Relaxed structures from a DFT study of SiH2(NMe2)2 adsorbed on bare Ru(0001)

They can include metastable forms and reference structures, such as a clean host or a free molecule. Learned potentials proposed many of the starting structures, and made any amorphous part.

A slab (C4H14N2Ru64Si), relaxed in r2SCAN+rVV10 with the first 32 atoms held:
85
Lattice="10.788 0 0 -5.394 9.3427 0 0 0 27" pbc="T T F"
Ru 0 1.557 5
Ru 2.697 1.557 5
Ru 5.394 1.557 5
Ru 8.091 1.557 5
Ru -1.349 3.893 5
Ru 1.349 3.893 5
Ru 4.045 3.893 5
Ru 6.743 3.893 5
Ru -2.697 6.229 5
Ru 0 6.229 5
Ru 2.697 6.229 5
Ru 5.394 6.229 5
Ru -4.045 8.564 5
Ru -1.349 8.564 5
Ru 1.349 8.564 5
Ru 4.045 8.564 5
Ru 1.349 0.779 7.126
Ru 4.045 0.779 7.126
Ru 6.743 0.779 7.126
Ru 9.44 0.779 7.126
Ru 0 3.114 7.126
Ru 2.697 3.114 7.126
Ru 5.394 3.114 7.126
Ru 8.091 3.114 7.126
Ru -1.349 5.45 7.126
Ru 1.349 5.45 7.126
Ru 4.045 5.45 7.126
Ru 6.743 5.45 7.126
Ru -2.697 7.786 7.126
Ru 0 7.786 7.126
Ru 2.697 7.786 7.126
Ru 5.394 7.786 7.126
Ru 2.705 1.547 9.247
Ru 8.103 1.549 9.243
Ru 0.012 1.552 9.248
Ru 5.405 1.554 9.246
Ru -1.333 3.885 9.245
Ru 1.363 3.888 9.24
Ru 4.052 3.881 9.24
Ru 6.747 3.885 9.245
Ru -0.007 6.229 9.212
Ru 2.701 6.226 9.23
Ru 5.413 6.232 9.225
Ru 1.361 8.551 9.248
Ru -2.691 6.217 9.251
Ru -4.04 8.563 9.259
Ru -1.336 8.564 9.255
Ru 4.056 8.552 9.251
Ru 4.064 0.746 11.286
Ru 1.345 0.751 11.29
Ru 6.753 0.758 11.289
Ru 9.44 0.772 11.296
Ru -0.019 3.093 11.291
Ru 5.436 3.088 11.282
Ru 8.101 3.114 11.292
Ru -1.375 5.428 11.312
Ru 6.781 5.45 11.284
Ru -2.697 7.787 11.294
Ru -0.001 7.811 11.312
Ru 2.715 7.82 11.303
Ru 5.409 7.8 11.297
Ru 2.698 3.076 11.357
Ru 4.105 5.448 11.363
Ru 1.353 5.453 11.363
H 0.039 6.147 12.368
H 4.435 5.281 13.006
Si 2.661 5.072 13.251
N 2.756 3.276 13.584
H 4.863 3.103 13.78
H 0.656 3.209 13.859
H 3.96 1.583 13.958
H 1.497 1.664 14.12
C 3.946 2.657 14.182
H 0.962 7.161 14.212
C 1.562 2.748 14.266
N 2.549 5.896 14.755
H 2.414 8.017 14.76
C 1.79 7.125 14.919
H 3.942 2.781 15.273
H 1.61 2.97 15.339
H 4.233 4.908 15.554
C 3.627 5.796 15.726
H 4.295 6.667 15.668
H 1.379 7.173 15.934
H 3.225 5.744 16.745

A slab (C4H14N2Ru64Si), relaxed in r2SCAN+rVV10 with the first 32 atoms held:
85
Lattice="10.788 0 0 -5.394 9.3427 0 0 0 27" pbc="T T F"
Ru 0 1.557 5
Ru 2.697 1.557 5
Ru 5.394 1.557 5
Ru 8.091 1.557 5
Ru -1.349 3.893 5
Ru 1.349 3.893 5
Ru 4.045 3.893 5
Ru 6.743 3.893 5
Ru -2.697 6.229 5
Ru 0 6.229 5
Ru 2.697 6.229 5
Ru 5.394 6.229 5
Ru -4.045 8.564 5
Ru -1.349 8.564 5
Ru 1.349 8.564 5
Ru 4.045 8.564 5
Ru 1.349 0.779 7.126
Ru 4.045 0.779 7.126
Ru 6.743 0.779 7.126
Ru 9.44 0.779 7.126
Ru 0 3.114 7.126
Ru 2.697 3.114 7.126
Ru 5.394 3.114 7.126
Ru 8.091 3.114 7.126
Ru -1.349 5.45 7.126
Ru 1.349 5.45 7.126
Ru 4.045 5.45 7.126
Ru 6.743 5.45 7.126
Ru -2.697 7.786 7.126
Ru 0 7.786 7.126
Ru 2.697 7.786 7.126
Ru 5.394 7.786 7.126
Ru 2.707 1.548 9.239
Ru -1.341 3.882 9.231
Ru 1.353 3.892 9.24
Ru 4.058 3.889 9.241
Ru 6.752 3.894 9.25
Ru -2.694 6.222 9.229
Ru 0.011 6.232 9.237
Ru -4.04 8.561 9.23
Ru -1.33 8.559 9.233
Ru 8.099 1.549 9.255
Ru 0.013 1.555 9.262
Ru 5.399 1.556 9.255
Ru 2.707 6.22 9.254
Ru 5.411 6.22 9.252
Ru 1.36 8.56 9.25
Ru 4.05 8.56 9.256
Ru 1.341 0.788 11.291
Ru 4.067 0.798 11.294
Ru 6.741 0.771 11.294
Ru 9.449 0.779 11.299
Ru 0.011 3.096 11.29
Ru 2.701 3.113 11.293
Ru 5.385 3.102 11.29
Ru 8.093 3.07 11.286
Ru 4.035 5.439 11.288
Ru 1.38 5.452 11.291
Ru 0.033 7.804 11.293
Ru 2.694 7.779 11.293
Ru 5.366 7.803 11.285
Ru -1.29 5.403 11.383
Ru 6.712 5.427 11.371
Ru -2.702 7.858 11.382
H -1.211 4.96 12.985
H -3.072 8.168 12.969
Si -2.28 6.454 13.224
N 6.945 5.587 13.587
H 7.895 3.702 13.837
H 5.755 7.332 13.816
H 4.911 5.8 14.105
H 6.162 3.728 14.209
C 5.859 6.33 14.245
C 7.094 4.297 14.285
H 0.313 5.88 14.313
H 0.476 7.62 14.601
N -1.508 6.86 14.711
C -0.073 6.714 14.9
H -1.552 8.913 15.242
H 7.335 4.467 15.342
H 6.057 6.423 15.32
H -3.109 8.085 15.341
C -2.038 7.961 15.502
H 0.142 6.52 15.957
H -1.874 7.774 16.569

A slab (C4H14N2Ru64Si), relaxed in r2SCAN+rVV10 with the first 32 atoms held:
85
Lattice="10.788 0 0 -5.394 9.3427 0 0 0 27" pbc="T T F"
Ru 0 1.557 5
Ru 2.697 1.557 5
Ru 5.394 1.557 5
Ru 8.091 1.557 5
Ru -1.349 3.893 5
Ru 1.349 3.893 5
Ru 4.045 3.893 5
Ru 6.743 3.893 5
Ru -2.697 6.229 5
Ru 0 6.229 5
Ru 2.697 6.229 5
Ru 5.394 6.229 5
Ru -4.045 8.564 5
Ru -1.349 8.564 5
Ru 1.349 8.564 5
Ru 4.045 8.564 5
Ru 1.349 0.779 7.126
Ru 4.045 0.779 7.126
Ru 6.743 0.779 7.126
Ru 9.44 0.779 7.126
Ru 0 3.114 7.126
Ru 2.697 3.114 7.126
Ru 5.394 3.114 7.126
Ru 8.091 3.114 7.126
Ru -1.349 5.45 7.126
Ru 1.349 5.45 7.126
Ru 4.045 5.45 7.126
Ru 6.743 5.45 7.126
Ru -2.697 7.786 7.126
Ru 0 7.786 7.126
Ru 2.697 7.786 7.126
Ru 5.394 7.786 7.126
Ru 5.404 1.55 9.222
Ru 0.007 1.554 9.239
Ru 2.711 1.551 9.237
Ru -1.346 3.888 9.245
Ru 1.356 3.887 9.245
Ru 4.049 3.889 9.227
Ru 6.744 3.881 9.242
Ru -2.683 6.228 9.24
Ru 2.703 6.228 9.249
Ru 5.399 6.224 9.24
Ru -4.035 8.551 9.24
Ru 8.098 1.552 9.251
Ru 0.013 6.225 9.255
Ru -1.343 8.559 9.257
Ru 1.359 8.555 9.252
Ru 4.06 8.561 9.256
Ru 1.357 0.78 11.292
Ru 4.052 0.774 11.292
Ru 6.735 0.76 11.287
Ru 9.463 0.765 11.285
Ru 0.036 3.109 11.278
Ru 2.654 3.09 11.312
Ru -1.306 5.472 11.284
Ru 1.353 5.455 11.29
Ru 4.023 5.494 11.308
Ru -2.676 7.809 11.294
Ru 0.007 7.789 11.297
Ru 2.711 7.78 11.293
Ru 5.383 7.792 11.295
Ru 5.389 3.074 11.382
Ru 8.141 3.094 11.36
Ru 6.77 5.51 11.378
H 4.043 3.798 12.322
H 6.979 5.668 13.048
Si 6.428 3.999 13.248
N 8.058 3.254 13.566
H -1.645 5.072 13.735
H 7.172 1.357 13.881
H 8.928 1.416 14.143
H -0.713 3.603 14.09
C -1.694 4.079 14.2
C 7.99 1.966 14.277
H 4.231 2.738 14.505
N 5.65 4.265 14.759
H 3.536 4.303 14.956
C 4.392 3.63 15.112
H 7.814 2.137 15.346
H -1.912 4.207 15.269
H 6.875 5.899 15.278
H 5.143 6.199 15.458
C 5.93 5.439 15.568
H 4.404 3.334 16.167
H 5.995 5.169 16.629

A slab (C4H14N2Ru64Si), relaxed in r2SCAN+rVV10 with the first 32 atoms held:
85
Lattice="10.788 0 0 -5.394 9.3427 0 0 0 27" pbc="T T F"
Ru 0 1.557 5
Ru 2.697 1.557 5
Ru 5.394 1.557 5
Ru 8.091 1.557 5
Ru -1.349 3.893 5
Ru 1.349 3.893 5
Ru 4.045 3.893 5
Ru 6.743 3.893 5
Ru -2.697 6.229 5
Ru 0 6.229 5
Ru 2.697 6.229 5
Ru 5.394 6.229 5
Ru -4.045 8.564 5
Ru -1.349 8.564 5
Ru 1.349 8.564 5
Ru 4.045 8.564 5
Ru 1.349 0.779 7.126
Ru 4.045 0.779 7.126
Ru 6.743 0.779 7.126
Ru 9.44 0.779 7.126
Ru 0 3.114 7.126
Ru 2.697 3.114 7.126
Ru 5.394 3.114 7.126
Ru 8.091 3.114 7.126
Ru -1.349 5.45 7.126
Ru 1.349 5.45 7.126
Ru 4.045 5.45 7.126
Ru 6.743 5.45 7.126
Ru -2.697 7.786 7.126
Ru 0 7.786 7.126
Ru 2.697 7.786 7.126
Ru 5.394 7.786 7.126
Ru 2.702 1.548 9.241
Ru 5.408 1.553 9.247
Ru 8.107 1.556 9.244
Ru -1.34 3.88 9.244
Ru 1.36 3.887 9.243
Ru 4.055 3.883 9.248
Ru 6.744 3.892 9.219
Ru -2.687 6.219 9.247
Ru 0.009 6.222 9.241
Ru 5.407 6.225 9.248
Ru -4.035 8.564 9.241
Ru -1.338 8.558 9.24
Ru 1.358 8.56 9.241
Ru 4.057 8.557 9.243
Ru 0.003 1.556 9.254
Ru 2.701 6.226 9.258
Ru 1.387 0.757 11.277
Ru 4.045 0.774 11.292
Ru 6.713 0.762 11.285
Ru 2.74 3.111 11.28
Ru 5.373 3.099 11.313
Ru -1.349 5.484 11.285
Ru 1.377 5.47 11.281
Ru 4.043 5.452 11.291
Ru 6.745 5.476 11.313
Ru 5.418 7.75 11.28
Ru -2.693 7.789 11.292
Ru -0.001 7.787 11.283
Ru 2.695 7.752 11.282
Ru 9.426 0.713 11.371
Ru 8.108 3.105 11.394
Ru 0.05 3.16 11.371
H 6.805 3.858 12.378
Si 9.162 2.496 13.408
N 9.284 0.687 13.583
N -0.002 3.302 13.584
H 7.153 0.741 13.698
H -1.125 5.115 13.694
H 0.534 0.16 13.84
H 1.489 1.813 13.843
H 0.636 5.3 13.879
H 2.489 8.469 13.877
C 8.005 0.189 14.121
C -0.22 4.658 14.121
H 1.989 3.453 14.214
H 4.771 8.238 14.216
C 1.157 2.745 14.294
C 4.959 9.315 14.294
H 8.495 2.878 14.705
H 7.977 0.317 15.211
H -0.349 4.617 15.21
H 10.374 0.254 15.355
H 0.926 2.585 15.356

A slab (C4H14N2Ru64Si), relaxed in r2SCAN+rVV10 with the first 32 atoms held:
85
Lattice="10.788 0 0 -5.394 9.3427 0 0 0 27" pbc="T T F"
Ru 0 1.557 5
Ru 2.697 1.557 5
Ru 5.394 1.557 5
Ru 8.091 1.557 5
Ru -1.349 3.893 5
Ru 1.349 3.893 5
Ru 4.045 3.893 5
Ru 6.743 3.893 5
Ru -2.697 6.229 5
Ru 0 6.229 5
Ru 2.697 6.229 5
Ru 5.394 6.229 5
Ru -4.045 8.564 5
Ru -1.349 8.564 5
Ru 1.349 8.564 5
Ru 4.045 8.564 5
Ru 1.349 0.779 7.126
Ru 4.045 0.779 7.126
Ru 6.743 0.779 7.126
Ru 9.44 0.779 7.126
Ru 0 3.114 7.126
Ru 2.697 3.114 7.126
Ru 5.394 3.114 7.126
Ru 8.091 3.114 7.126
Ru -1.349 5.45 7.126
Ru 1.349 5.45 7.126
Ru 4.045 5.45 7.126
Ru 6.743 5.45 7.126
Ru -2.697 7.786 7.126
Ru 0 7.786 7.126
Ru 2.697 7.786 7.126
Ru 5.394 7.786 7.126
Ru 0.011 1.55 9.244
Ru 5.405 1.553 9.248
Ru -1.34 3.889 9.244
Ru 1.358 3.889 9.249
Ru 4.057 3.889 9.243
Ru -2.686 6.227 9.243
Ru 0.008 6.22 9.25
Ru 2.709 6.224 9.244
Ru 5.399 6.222 9.25
Ru -4.032 8.558 9.243
Ru 1.36 8.559 9.248
Ru 2.702 1.554 9.251
Ru 8.098 1.551 9.255
Ru 6.749 3.885 9.251
Ru -1.347 8.556 9.251
Ru 4.05 8.559 9.252
Ru 1.348 0.784 11.289
Ru 4.041 0.785 11.312
Ru 6.766 0.787 11.295
Ru 9.438 0.784 11.295
Ru 0.004 3.111 11.298
Ru 2.7 3.126 11.294
Ru 5.399 3.112 11.295
Ru 8.098 3.103 11.295
Ru -1.34 5.438 11.289
Ru 1.363 5.441 11.294
Ru 4.034 5.437 11.295
Ru 6.758 5.442 11.312
Ru -2.692 7.782 11.284
Ru 0.007 7.771 11.312
Ru 2.702 7.782 11.294
Ru 5.398 7.797 11.312
H 3.737 0.591 13.39
H 6.998 5.627 13.416
H -0.314 7.628 13.388
H 5.678 7.914 13.417
C 3.955 0.56 14.498
C 6.822 5.665 14.529
C 5.623 7.74 14.53
C -0.232 7.831 14.497
H 4.904 1.087 14.641
H 0.694 8.396 14.639
H 5.878 5.14 14.706
H 4.697 7.184 14.706
H 3.142 1.116 14.968
H 7.648 5.111 14.977
H -0.149 6.849 14.965
N -4.018 7.019 14.998
N -1.373 8.553 14.975
H 5.557 8.732 14.979
Si -2.691 7.786 15.798
H -2.049 6.697 16.569
H -3.316 8.88 16.575

A slab (C4H14N2Ru64Si), relaxed in r2SCAN+rVV10 with the first 32 atoms held:
85
Lattice="10.788 0 0 -5.394 9.3427 0 0 0 27" pbc="T T F"
Ru 0 1.557 5
Ru 2.697 1.557 5
Ru 5.394 1.557 5
Ru 8.091 1.557 5
Ru -1.349 3.893 5
Ru 1.349 3.893 5
Ru 4.045 3.893 5
Ru 6.743 3.893 5
Ru -2.697 6.229 5
Ru 0 6.229 5
Ru 2.697 6.229 5
Ru 5.394 6.229 5
Ru -4.045 8.564 5
Ru -1.349 8.564 5
Ru 1.349 8.564 5
Ru 4.045 8.564 5
Ru 1.349 0.779 7.126
Ru 4.045 0.779 7.126
Ru 6.743 0.779 7.126
Ru 9.44 0.779 7.126
Ru 0 3.114 7.126
Ru 2.697 3.114 7.126
Ru 5.394 3.114 7.126
Ru 8.091 3.114 7.126
Ru -1.349 5.45 7.126
Ru 1.349 5.45 7.126
Ru 4.045 5.45 7.126
Ru 6.743 5.45 7.126
Ru -2.697 7.786 7.126
Ru 0 7.786 7.126
Ru 2.697 7.786 7.126
Ru 5.394 7.786 7.126
Ru 2.704 1.55 9.243
Ru 8.098 1.555 9.247
Ru -1.342 3.89 9.243
Ru 1.356 3.889 9.25
Ru 4.055 3.891 9.242
Ru -2.685 6.222 9.25
Ru 0.006 6.224 9.243
Ru 5.4 6.229 9.242
Ru -4.043 8.559 9.243
Ru 1.354 8.56 9.247
Ru 0.013 1.554 9.251
Ru 5.405 1.551 9.256
Ru 6.753 3.885 9.252
Ru 2.706 6.22 9.251
Ru -1.336 8.559 9.252
Ru 4.062 8.555 9.252
Ru 1.358 0.784 11.289
Ru 4.056 0.786 11.296
Ru 6.73 0.786 11.296
Ru 9.453 0.786 11.313
Ru 0.006 3.126 11.295
Ru 2.702 3.111 11.299
Ru 5.393 3.103 11.296
Ru 8.096 3.113 11.294
Ru -1.329 5.439 11.296
Ru 1.341 5.44 11.295
Ru 4.046 5.44 11.289
Ru 6.735 5.44 11.313
Ru -2.692 7.797 11.313
Ru 0.005 7.783 11.294
Ru 2.698 7.771 11.313
Ru 5.398 7.784 11.284
H 9.754 0.588 13.393
H 6.48 5.632 13.41
H 3.026 7.626 13.399
H -2.981 7.927 13.403
C 9.546 0.558 14.503
C 6.678 5.667 14.52
C -2.908 7.74 14.514
C 2.951 7.825 14.508
H 8.598 1.083 14.652
H 7.625 5.141 14.68
H -1.981 7.179 14.669
H 2.024 8.386 14.659
H -0.427 1.116 14.965
H 5.859 5.112 14.981
H 2.875 6.842 14.975
N -4.05 7.019 14.992
N 4.093 8.551 14.981
H -2.83 8.727 14.971
Si 5.415 7.788 15.799
H 4.78 6.701 16.577
H -4.743 8.884 16.569

A slab (C4H14N2Ru64Si), relaxed in r2SCAN+rVV10 with the first 32 atoms held:
85
Lattice="10.788 0 0 -5.394 9.3427 0 0 0 27" pbc="T T F"
Ru 0 1.557 5
Ru 2.697 1.557 5
Ru 5.394 1.557 5
Ru 8.091 1.557 5
Ru -1.349 3.893 5
Ru 1.349 3.893 5
Ru 4.045 3.893 5
Ru 6.743 3.893 5
Ru -2.697 6.229 5
Ru 0 6.229 5
Ru 2.697 6.229 5
Ru 5.394 6.229 5
Ru -4.045 8.564 5
Ru -1.349 8.564 5
Ru 1.349 8.564 5
Ru 4.045 8.564 5
Ru 1.349 0.779 7.126
Ru 4.045 0.779 7.126
Ru 6.743 0.779 7.126
Ru 9.44 0.779 7.126
Ru 0 3.114 7.126
Ru 2.697 3.114 7.126
Ru 5.394 3.114 7.126
Ru 8.091 3.114 7.126
Ru -1.349 5.45 7.126
Ru 1.349 5.45 7.126
Ru 4.045 5.45 7.126
Ru 6.743 5.45 7.126
Ru -2.697 7.786 7.126
Ru 0 7.786 7.126
Ru 2.697 7.786 7.126
Ru 5.394 7.786 7.126
Ru 2.702 1.548 9.249
Ru 1.36 3.883 9.241
Ru 4.051 3.885 9.246
Ru 6.753 3.881 9.248
Ru -2.693 6.218 9.242
Ru 0.003 6.227 9.238
Ru 2.711 6.225 9.244
Ru 5.407 6.219 9.231
Ru -4.044 8.561 9.236
Ru -1.335 8.562 9.24
Ru 1.353 8.558 9.249
Ru 4.051 8.561 9.229
Ru 0.012 1.547 9.252
Ru 5.405 1.554 9.259
Ru 8.097 1.556 9.25
Ru -1.336 3.89 9.255
Ru 4.089 0.798 11.288
Ru 6.754 0.772 11.296
Ru 9.423 0.79 11.288
Ru 0.004 3.131 11.284
Ru 2.709 3.134 11.287
Ru 5.402 3.12 11.29
Ru 8.098 3.116 11.291
Ru -1.331 5.425 11.289
Ru 1.345 5.445 11.291
Ru 4.045 5.421 11.312
Ru 6.753 5.407 11.292
Ru 0.03 7.78 11.29
Ru 2.688 7.789 11.308
Ru 1.357 0.82 11.368
Ru -2.63 7.762 11.381
Ru 5.355 7.769 11.367
H 4.071 7.03 12.41
H -2.334 7.843 13.04
Si -4.072 8.173 13.218
N 1.393 0.608 13.592
H 3.508 0.656 13.792
H 10.088 0.825 13.841
H 0.244 2.306 14.096
H 2.678 2.176 14.176
C 2.615 1.086 14.259
C 0.233 1.222 14.255
H 6.643 5.199 14.273
H -2.567 6.006 14.382
N 6.578 7.288 14.702
C 7.215 5.983 14.802
H 4.628 6.486 14.963
H 4.757 8.227 15.215
H 2.605 0.8 15.318
H 0.259 1.02 15.333
C 5.277 7.281 15.361
H 7.286 5.69 15.855
H 5.403 7.117 16.436

A slab (C4H14N2Ru64Si), relaxed in r2SCAN+rVV10 with the first 32 atoms held:
85
Lattice="10.788 0 0 -5.394 9.3427 0 0 0 27" pbc="T T F"
Ru 0 1.557 5
Ru 2.697 1.557 5
Ru 5.394 1.557 5
Ru 8.091 1.557 5
Ru -1.349 3.893 5
Ru 1.349 3.893 5
Ru 4.045 3.893 5
Ru 6.743 3.893 5
Ru -2.697 6.229 5
Ru 0 6.229 5
Ru 2.697 6.229 5
Ru 5.394 6.229 5
Ru -4.045 8.564 5
Ru -1.349 8.564 5
Ru 1.349 8.564 5
Ru 4.045 8.564 5
Ru 1.349 0.779 7.126
Ru 4.045 0.779 7.126
Ru 6.743 0.779 7.126
Ru 9.44 0.779 7.126
Ru 0 3.114 7.126
Ru 2.697 3.114 7.126
Ru 5.394 3.114 7.126
Ru 8.091 3.114 7.126
Ru -1.349 5.45 7.126
Ru 1.349 5.45 7.126
Ru 4.045 5.45 7.126
Ru 6.743 5.45 7.126
Ru -2.697 7.786 7.126
Ru 0 7.786 7.126
Ru 2.697 7.786 7.126
Ru 5.394 7.786 7.126
Ru 0.001 1.56 9.224
Ru 2.712 1.555 9.242
Ru 5.407 1.558 9.246
Ru 1.361 3.886 9.244
Ru 4.052 3.891 9.246
Ru -2.688 6.214 9.214
Ru 0.007 6.232 9.245
Ru 2.707 6.23 9.241
Ru 5.408 6.229 9.247
Ru -4.035 8.554 9.23
Ru -1.346 8.566 9.239
Ru 1.358 8.562 9.247
Ru 8.098 1.547 9.262
Ru -1.333 3.889 9.252
Ru 6.746 3.889 9.252
Ru 4.058 8.565 9.251
Ru 6.772 0.783 11.288
Ru 9.423 0.783 11.292
Ru -0.013 3.138 11.287
Ru 5.417 3.145 11.287
Ru 8.098 3.102 11.293
Ru 2.706 3.161 11.284
Ru -1.318 5.44 11.309
Ru 6.725 5.431 11.317
Ru 1.348 5.454 11.29
Ru 4.056 5.461 11.287
Ru 0.03 7.767 11.286
Ru 2.701 7.785 11.292
Ru 5.366 7.768 11.304
Ru 1.33 0.822 11.377
Ru 4.08 0.801 11.357
Ru -2.689 7.775 11.368
H -2.673 6.276 12.388
H 1.224 1.23 12.985
Si -2.988 9.151 13.241
N 3.923 0.729 13.616
H 5.213 8.31 13.745
H -0.286 8.326 13.817
H 6.007 0.518 13.89
H 2.949 2.596 13.852
H 4.706 2.629 14.096
C 5.076 0.015 14.184
C 3.797 2.042 14.266
H 5.876 6.916 14.626
C 5.764 8.009 14.647
N -3.747 8.696 14.718
H 3.644 1.926 15.347
H -0.363 9.338 15.279
H 5.141 8.284 15.506
C -3.069 8.471 15.978
H -2.75 7.426 16.099
H -2.194 9.109 16.068
H -3.742 8.712 16.808

The free adsorbate (C4H14N2Si), relaxed in r2SCAN+rVV10:
21
C4H14N2Si
Si 0.009 0.004 1.175
H 0.647 -1.08 1.961
H -0.615 1.093 1.964
C -1.164 -2.056 -0.255
N -1.296 -0.745 0.345
C -2.399 0.018 -0.201
H -0.347 -2.607 0.214
H -2.084 -2.637 -0.118
H -0.964 -2.005 -1.336
H -3.346 -0.517 -0.059
H -2.48 0.982 0.303
H -2.286 0.206 -1.279
C 2.396 -0.02 -0.24
N 1.302 0.747 0.319
C 1.159 2.054 -0.288
H 3.344 0.516 -0.116
H 2.485 -0.98 0.27
H 2.266 -0.215 -1.315
H 0.35 2.608 0.19
H 0.943 1.996 -1.365
H 2.081 2.637 -0.17

A slab (C4H14N2Ru64Si), relaxed in rev-vdW-DF2 with the first 32 atoms held:
85
Lattice="10.8452 0 0 -5.4226 9.3922 0 0 0 27.1431" pbc="T T F"
Ru 0 1.565 5.026
Ru 2.711 1.565 5.026
Ru 5.423 1.565 5.026
Ru 8.134 1.565 5.026
Ru -1.356 3.914 5.026
Ru 1.356 3.914 5.026
Ru 4.066 3.914 5.026
Ru 6.779 3.914 5.026
Ru -2.711 6.262 5.026
Ru 0 6.262 5.026
Ru 2.711 6.262 5.026
Ru 5.423 6.262 5.026
Ru -4.066 8.609 5.026
Ru -1.356 8.609 5.026
Ru 1.356 8.609 5.026
Ru 4.066 8.609 5.026
Ru 1.356 0.783 7.164
Ru 4.066 0.783 7.164
Ru 6.779 0.783 7.164
Ru 9.49 0.783 7.164
Ru 0 3.131 7.164
Ru 2.711 3.131 7.164
Ru 5.423 3.131 7.164
Ru 8.134 3.131 7.164
Ru -1.356 5.479 7.164
Ru 1.356 5.479 7.164
Ru 4.066 5.479 7.164
Ru 6.779 5.479 7.164
Ru -2.711 7.827 7.164
Ru 0 7.827 7.164
Ru 2.711 7.827 7.164
Ru 5.423 7.827 7.164
Ru 0.009 1.56 9.292
Ru 2.715 1.564 9.299
Ru 5.432 1.562 9.295
Ru 8.139 1.561 9.301
Ru -1.348 3.911 9.293
Ru 1.363 3.91 9.296
Ru 4.076 3.911 9.291
Ru 6.784 3.908 9.298
Ru -2.703 6.261 9.291
Ru 0.006 6.255 9.298
Ru 2.721 6.258 9.292
Ru 5.426 6.256 9.298
Ru -4.056 8.605 9.291
Ru -1.355 8.603 9.298
Ru 1.365 8.606 9.296
Ru 4.07 8.606 9.299
Ru -2.707 7.825 11.347
Ru 1.355 0.787 11.351
Ru 4.061 0.791 11.372
Ru 6.797 0.791 11.357
Ru 9.489 0.788 11.357
Ru 0.002 3.129 11.359
Ru 2.714 3.142 11.356
Ru 5.426 3.129 11.357
Ru 8.14 3.123 11.357
Ru -1.349 5.47 11.351
Ru 1.367 5.473 11.356
Ru 4.056 5.468 11.356
Ru 6.793 5.472 11.372
Ru 0.006 7.813 11.372
Ru 2.714 7.824 11.356
Ru 5.426 7.84 11.372
H 3.817 0.608 13.515
H 6.997 5.643 13.53
H -0.275 7.712 13.514
H 5.676 7.924 13.531
C 3.98 0.562 14.64
C -0.232 7.875 14.639
C 6.848 5.689 14.656
C 5.643 7.771 14.656
H 4.926 1.097 14.83
H 0.701 8.433 14.828
H 5.904 5.156 14.858
H 4.71 7.217 14.858
H 3.14 1.112 15.088
H 7.692 5.139 15.095
H -0.169 6.872 15.085
N -4.048 7.049 15.118
N -1.386 8.595 15.104
H 5.585 8.776 15.097
Si -2.713 7.822 15.926
H -2.07 6.724 16.698
H -3.347 8.923 16.702

A slab (C4H14N2Ru64Si), relaxed in vdW-DF2 with the first 32 atoms held:
85
Lattice="11.1785 0 0 -5.5893 9.6809 0 0 0 27.9774" pbc="T T F"
Ru 0 1.613 5.181
Ru 2.795 1.613 5.181
Ru 5.589 1.613 5.181
Ru 8.384 1.613 5.181
Ru -1.398 4.034 5.181
Ru 1.398 4.034 5.181
Ru 4.191 4.034 5.181
Ru 6.987 4.034 5.181
Ru -2.795 6.455 5.181
Ru 0 6.455 5.181
Ru 2.795 6.455 5.181
Ru 5.589 6.455 5.181
Ru -4.191 8.874 5.181
Ru -1.398 8.874 5.181
Ru 1.398 8.874 5.181
Ru 4.191 8.874 5.181
Ru 1.398 0.807 7.384
Ru 4.191 0.807 7.384
Ru 6.987 0.807 7.384
Ru 9.782 0.807 7.384
Ru 0 3.227 7.384
Ru 2.795 3.227 7.384
Ru 5.589 3.227 7.384
Ru 8.384 3.227 7.384
Ru -1.398 5.647 7.384
Ru 1.398 5.647 7.384
Ru 4.191 5.647 7.384
Ru 6.987 5.647 7.384
Ru -2.795 8.068 7.384
Ru 0 8.068 7.384
Ru 2.795 8.068 7.384
Ru 5.589 8.068 7.384
Ru 0.008 1.61 9.578
Ru 2.8 1.612 9.584
Ru 5.597 1.61 9.581
Ru 8.388 1.609 9.584
Ru -1.39 4.031 9.578
Ru 1.404 4.031 9.581
Ru 4.2 4.032 9.578
Ru 6.992 4.03 9.584
Ru 0.007 6.449 9.583
Ru -2.787 6.452 9.577
Ru 2.803 6.452 9.578
Ru 5.594 6.45 9.583
Ru -4.183 8.87 9.576
Ru -1.395 8.87 9.583
Ru 1.405 8.871 9.581
Ru 4.197 8.87 9.584
Ru 1.397 0.81 11.699
Ru 4.187 0.815 11.715
Ru 7.001 0.813 11.704
Ru 9.781 0.81 11.704
Ru 0.002 3.226 11.706
Ru 2.798 3.235 11.704
Ru 5.592 3.226 11.705
Ru 8.389 3.222 11.704
Ru -1.392 5.64 11.699
Ru 1.407 5.643 11.704
Ru 4.185 5.64 11.703
Ru 6.999 5.642 11.715
Ru -2.791 8.067 11.692
Ru 0.005 8.056 11.716
Ru 2.798 8.066 11.704
Ru 5.592 8.079 11.714
H 3.975 0.591 14.203
H 7.212 5.87 14.201
H -0.287 7.994 14.181
H 5.903 8.151 14.224
C 4.093 0.537 15.307
C 7.124 5.917 15.308
C 5.908 8.034 15.329
C -0.267 8.109 15.288
H 0.658 8.646 15.53
H 5.017 1.074 15.551
H 6.203 5.383 15.573
H 4.985 7.504 15.594
H 7.979 5.381 15.725
H -0.22 7.106 15.716
H 3.246 1.064 15.75
N -4.094 7.297 15.788
N -1.437 8.834 15.776
H 5.88 9.035 15.762
Si -2.758 8.057 16.618
H -2.12 6.964 17.38
H -3.378 9.139 17.411
